Relaxed surfaces of PtPd3Zn4 (I4/mmm)

Miller indices refer to the conventional cell with roughly a = 4.1 Å, c = 13.5 Å. A slab's termination, or an adsorbate's site, needn't be the most stable one. Unless it was free, the lattice is the bulk crystal's, which may come from another functional.

A (114) slab (15 Pd, 5 Pt and 20 Zn atoms), relaxed in r2SCAN:
40
Lattice="5.7469 0 0 2.8735 8.8797 0 0 0 23.0482" pbc="T T F"
Zn 1.416 1.385 7.069
Zn 4.339 1.385 7.07
Zn 4.338 5.792 7.058
Zn 7.165 5.792 7.058
Pd 2.879 8.011 7.241
Pd 2.879 3.602 7.253
Pt 5.751 3.603 7.27
Pd 5.751 8.052 7.263
Pt 2.877 1.511 9.323
Pd 5.75 1.511 9.337
Pd 2.877 5.953 9.31
Pd 5.751 5.98 9.336
Zn 1.444 3.748 9.37
Zn 4.309 3.748 9.37
Zn 4.305 8.187 9.355
Zn 7.196 8.187 9.355
Zn 1.434 1.806 11.527
Zn 4.313 1.806 11.526
Pd 2.873 4.018 11.526
Pd 5.747 4.024 11.522
Zn 4.308 6.236 11.522
Zn 7.186 6.236 11.522
Pt 2.873 8.461 11.524
Pd 5.747 8.461 11.524
Pd 2.869 2.062 13.712
Pd 5.744 2.089 13.738
Zn 1.43 4.295 13.678
Zn 4.311 4.294 13.678
Pd 2.87 6.531 13.711
Pt 5.743 6.531 13.726
Zn 4.298 8.735 13.693
Zn 7.189 8.736 13.693
Pd 5.742 0.031 15.807
Pt 2.869 4.44 15.778
Pd 5.742 4.441 15.795
Pd 5.743 8.871 15.785
Zn 1.456 2.251 15.99
Zn 4.283 2.251 15.991
Zn 4.281 6.657 15.979
Zn 7.204 6.657 15.979

A (116) slab (36 Pd, 12 Pt and 48 Zn atoms), relaxed in r2SCAN:
96
Lattice="5.7469 0 0 0 21.9211 0 0 0 24.9301" pbc="T T F"
Pd 0 2.625 7.454
Pd 2.873 2.658 7.477
Zn 1.43 15.88 7.634
Zn 4.317 15.88 7.634
Zn 1.42 4.738 7.7
Zn 4.327 4.738 7.7
Pt 0 17.896 8.096
Pd 2.873 17.908 8.088
Zn 1.426 19.998 8.262
Zn 4.321 19.998 8.262
Pt 0 6.761 8.371
Pd 2.873 6.763 8.36
Zn 1.422 8.873 8.499
Zn 4.325 8.873 8.499
Pd 0 0.092 8.896
Pd 2.873 0.086 8.886
Pd 2.873 10.892 9.145
Pd 0 10.92 9.173
Zn 1.449 13.023 9.155
Zn 4.298 13.023 9.155
Zn 1.428 2.165 9.488
Zn 4.319 2.165 9.488
Pd 0 15.125 9.644
Pt 2.873 15.133 9.606
Pd 0 4.3 9.968
Pt 2.873 4.303 9.96
Zn 1.442 17.386 10.156
Zn 4.305 17.386 10.156
Zn 1.441 6.437 10.465
Zn 4.306 6.437 10.465
Pd 0 19.6 10.549
Pd 2.873 19.595 10.536
Pd 2.873 8.577 10.837
Pd 0 8.584 10.85
Zn 1.436 21.76 11.042
Zn 4.311 21.76 11.042
Zn 1.442 10.725 11.28
Zn 4.305 10.725 11.28
Pt 0 12.909 11.48
Pd 2.873 12.91 11.47
Pt 0 1.987 11.704
Pd 2.873 1.984 11.689
Zn 1.442 15.079 11.876
Zn 4.305 15.079 11.876
Zn 1.438 4.125 12.176
Zn 4.309 4.125 12.176
Pd 0 17.234 12.289
Pd 2.873 17.232 12.295
Pd 0 6.271 12.635
Pd 2.873 6.268 12.641
Zn 1.436 19.377 12.754
Zn 4.311 19.377 12.754
Zn 1.432 8.423 13.054
Zn 4.315 8.423 13.054
Pd 0 21.519 13.241
Pt 2.873 21.516 13.226
Pt 2.873 10.594 13.45
Pd 0 10.593 13.46
Zn 1.432 12.777 13.65
Zn 4.315 12.777 13.65
Zn 1.437 1.743 13.888
Zn 4.31 1.743 13.888
Pd 0 14.926 14.093
Pd 2.873 14.919 14.08
Pd 0 3.908 14.394
Pd 2.873 3.903 14.381
Zn 1.433 17.066 14.465
Zn 4.314 17.066 14.465
Zn 1.431 6.117 14.774
Zn 4.315 6.117 14.774
Pt 0 19.2 14.97
Pd 2.873 19.203 14.962
Pt 0 8.37 15.324
Pd 2.873 8.378 15.286
Zn 1.445 21.338 15.442
Zn 4.302 21.338 15.442
Zn 1.424 10.479 15.776
Zn 4.322 10.479 15.776
Pd 0 12.611 15.786
Pd 2.873 12.583 15.757
Pd 0 1.496 16.045
Pd 2.873 1.49 16.034
Zn 1.452 14.63 16.431
Zn 4.295 14.63 16.431
Pd 0 16.74 16.57
Pt 2.873 16.742 16.559
Zn 1.447 3.504 16.668
Zn 4.3 3.504 16.668
Pd 0 5.595 16.842
Pt 2.873 5.607 16.834
Zn 1.454 18.764 17.23
Zn 4.293 18.764 17.23
Zn 1.444 7.623 17.296
Zn 4.303 7.623 17.296
Pd 0 20.844 17.453
Pd 2.873 20.877 17.477

A (100) slab (18 Pd, 6 Pt and 24 Zn atoms), relaxed in r2SCAN:
48
Lattice="4.0637 0 0 0 13.5385 0 0 0 24.4392" pbc="T T F"
Zn 2.032 1.589 7.026
Zn 2.032 11.95 7.026
Zn 2.032 5 7.139
Zn 2.032 8.539 7.139
Pt 0 0 7.244
Pd 0 3.251 7.196
Pd 0 6.769 7.19
Pd 0 10.287 7.196
Zn 0 5.023 9.114
Pt 2.032 6.769 9.119
Zn 0 8.516 9.114
Zn 0 1.651 9.217
Pd 2.032 3.303 9.166
Pd 2.032 10.235 9.166
Zn 0 11.888 9.217
Pd 2.032 0 9.261
Zn 2.032 5.053 11.149
Pd 0 6.769 11.1
Zn 2.032 8.485 11.149
Pd 0 3.371 11.19
Pd 0 10.168 11.19
Pt 0 0 11.286
Zn 2.032 1.682 11.269
Zn 2.032 11.857 11.269
Pd 2.032 3.398 13.249
Zn 0 5.087 13.171
Pt 2.032 6.769 13.153
Zn 0 8.451 13.171
Pd 2.032 10.14 13.249
Pd 2.032 0 13.339
Zn 0 1.716 13.29
Zn 0 11.823 13.29
Zn 2.032 5.119 15.222
Pd 0 6.769 15.178
Zn 2.032 8.42 15.222
Pt 0 0 15.32
Zn 2.032 1.747 15.325
Pd 0 3.466 15.273
Pd 0 10.072 15.273
Zn 2.032 11.792 15.325
Pd 2.032 0 17.249
Pd 2.032 3.518 17.243
Pt 2.032 6.769 17.195
Pd 2.032 10.021 17.243
Zn 0 1.77 17.3
Zn 0 11.769 17.3
Zn 0 5.18 17.413
Zn 0 8.358 17.413

A (101) slab (18 Pd, 6 Pt and 24 Zn atoms), relaxed in r2SCAN:
48
Lattice="7.3539 0 0 2.2455 7.811 0 0 0 25.9564" pbc="T T F"
Pd 8.684 5.964 7.371
Zn 2.13 3.589 7.735
Zn 3.286 7.534 7.737
Pd 3.187 1.214 8.22
Pd 4.269 5.094 8.193
Zn 6.404 6.604 8.421
Zn 5.334 2.701 8.478
Pt 6.207 0.351 9.058
Pt 7.317 4.219 9.059
Zn 0.962 1.834 9.459
Zn 2.16 5.726 9.663
Pd 3.158 3.304 10.086
Pd 4.315 7.231 10.074
Zn 4.155 0.929 10.57
Zn 5.258 4.821 10.551
Pd 6.255 2.431 11.027
Pd 7.336 6.346 11.036
Zn 7.239 0.031 11.492
Zn 8.354 3.943 11.481
Pd 1.981 1.542 11.985
Pd 3.136 5.444 12.022
Zn 4.119 3.037 12.507
Zn 5.236 6.958 12.513
Pt 5.108 0.646 12.978
Pt 6.231 4.551 12.978
Zn 7.226 2.144 13.443
Zn 8.343 6.065 13.449
Pd 1.972 3.658 13.935
Pd 3.128 7.56 13.972
Zn 2.977 1.26 14.464
Zn 4.108 5.159 14.475
Pd 5.126 2.756 14.921
Pd 6.207 6.671 14.929
Zn 6.062 0.362 15.386
Zn 7.204 4.281 15.406
Pd 0.793 1.871 15.882
Pd 1.95 5.798 15.87
Zn 2.948 3.376 16.293
Zn 4.146 7.268 16.498
Pt 4.009 0.941 16.898
Pt 5.145 4.883 16.898
Zn 6.058 2.498 17.536
Zn 7.128 6.401 17.478
Pd 7.029 0.077 17.736
Pd 8.193 4.009 17.763
Zn 1.823 1.568 18.219
Zn 2.979 5.513 18.222
Pd 3.778 3.138 18.586
